Relaxed structures from a DFT study of interstitial As in SiC (P63mc)

They can include metastable forms and reference structures, such as a clean host or a free molecule. Learned potentials proposed many of the starting structures, and made any amorphous part.

A periodic cell (AsC48Si48, charge -2, net moment 1 μB), relaxed in DD-RSH-CAM:
97
Lattice="0 0 10.0772 9.2335 5.3309 0 0 10.6619 0" pbc="T T T"
Si 4.546 2.666 0.001
Si 6.182 5.326 0.004
Si 3.178 5.452 0
Si 1.544 7.987 0.001
Si 4.688 7.989 0.013
Si 7.779 7.996 0.002
Si 3.122 10.545 0.01
Si 6.14 10.659 0.003
Si 9.148 10.783 0.001
Si 7.637 13.32 0.013
Si 9.204 15.875 0.009
As 1.552 1.758 0.583
C 6.176 5.308 1.896
C 3.144 5.363 1.892
C 1.546 7.963 1.891
C 4.655 7.97 1.896
C 7.726 7.981 1.899
C 3.104 10.569 1.935
C 6.147 10.64 1.894
C 9.181 10.695 1.891
C 4.601 13.313 1.899
C 7.671 13.302 1.895
C 9.223 15.9 1.936
Si 1.543 4.442 2.358
C 1.544 2.61 2.49
Si 4.625 4.43 2.528
Si 3.103 7.106 2.527
Si 6.177 7.082 2.52
Si 1.544 9.723 2.549
Si 4.64 9.72 2.543
Si 7.696 9.759 2.527
Si 6.144 12.414 2.519
Si 9.219 12.438 2.527
Si 7.684 15.052 2.542
Si 9.206 7.038 2.605
Si 3.116 12.369 2.605
C 4.615 4.42 4.422
C 1.544 4.472 4.393
C 0.004 7.119 4.412
C 3.084 7.119 4.411
C 6.151 7.079 4.414
C 4.647 9.739 4.426
C 1.544 9.764 4.436
C 7.705 9.751 4.421
C 6.17 12.41 4.412
C 7.674 15.07 4.426
C 9.172 7.048 4.497
C 3.148 12.38 4.497
Si 1.544 2.648 4.964
Si 0.025 5.335 5.011
Si 3.064 5.335 5.012
Si 6.152 5.307 5.047
Si 1.545 7.995 5.047
Si 4.629 7.977 5.045
Si 6.172 10.638 5.046
Si 7.694 13.307 5.044
Si 7.678 7.967 5.057
Si 3.112 10.624 5.06
Si 4.645 13.298 5.057
Si 9.211 15.955 5.06
C 1.545 2.655 6.927
C 6.163 5.319 6.933
C 0 5.362 6.886
C 3.09 5.362 6.885
C 1.545 8 6.933
C 4.634 7.989 6.928
C 7.678 7.985 6.924
C 3.106 10.625 6.92
C 6.161 10.651 6.932
C 4.644 13.315 6.923
C 7.69 13.32 6.928
C 9.219 15.956 6.92
Si 3.112 3.586 7.488
Si 1.546 6.225 7.535
Si 9.212 8.917 7.485
Si 1.546 11.495 7.516
Si 4.636 6.221 7.558
Si 7.71 6.208 7.559
Si 3.095 8.864 7.58
Si 6.168 8.88 7.58
Si 4.615 11.538 7.559
Si 7.69 11.552 7.558
Si 6.157 14.21 7.58
Si 9.231 14.195 7.581
C 3.262 3.78 9.294
C 9.065 9.108 9.292
C 1.546 11.045 9.284
C 1.547 6.24 9.428
C 4.711 6.273 9.444
C 7.614 11.606 9.444
C 6.133 3.556 9.471
C 7.736 6.207 9.453
C 3.145 8.783 9.468
C 6.194 8.889 9.472
C 4.59 11.537 9.453
C 9.181 14.114 9.469
Si 1.546 3.715 9.967
